Relaxed surfaces of WSeS (P-3m1)

Miller indices refer to the conventional cell with roughly a = 3.3 Å, c = 12.9 Å. A slab's termination, or an adsorbate's site, needn't be the most stable one. Unless it was free, the lattice is the bulk crystal's, which may come from another functional.

A (0001) slab (2 S, 2 Se and 2 W atoms), relaxed in r2SCAN+rVV10:
6
Lattice="3.2335 0 0 -1.6168 2.8003 0 0 0 24.3012" pbc="T T F"
Se 0 1.867 7.369
W 1.617 0.933 9.065
S 0 1.867 10.596
S 1.617 0.933 13.705
W 0 1.867 15.236
Se 1.617 0.933 16.932

A (0001) slab (2 S, 2 Se and 2 W atoms), relaxed in r2SCAN+rVV10:
6
Lattice="3.2335 0 0 -1.6168 2.8003 0 0 0 24.465" pbc="T T F"
S 1.617 0.933 7.37
W 0 1.867 8.9
Se 1.617 0.933 10.599
Se 0 1.867 13.866
W 1.617 0.933 15.565
S 0 1.867 17.095
